Relaxed surfaces of TaNHfAu (P-3m1)

Miller indices refer to the conventional cell with roughly a = 3.1 Å, c = 14.0 Å. A slab's termination, or an adsorbate's site, needn't be the most stable one. Unless it was free, the lattice is the bulk crystal's, which may come from another functional.

A (0001) slab (2 Au, 2 Hf, 2 N and 2 Ta atoms), relaxed in r2SCAN:
8
Lattice="3.1795 0 0 -1.5897 2.7535 0 0 0 26.5924" pbc="T T F"
Au 1.59 0.918 7.51
Hf 0 1.836 9.636
N 0 0 10.926
Ta 1.59 0.918 12.12
Ta 0 1.836 14.472
N 0 0 15.667
Hf 1.59 0.918 16.957
Au 0 1.836 19.082
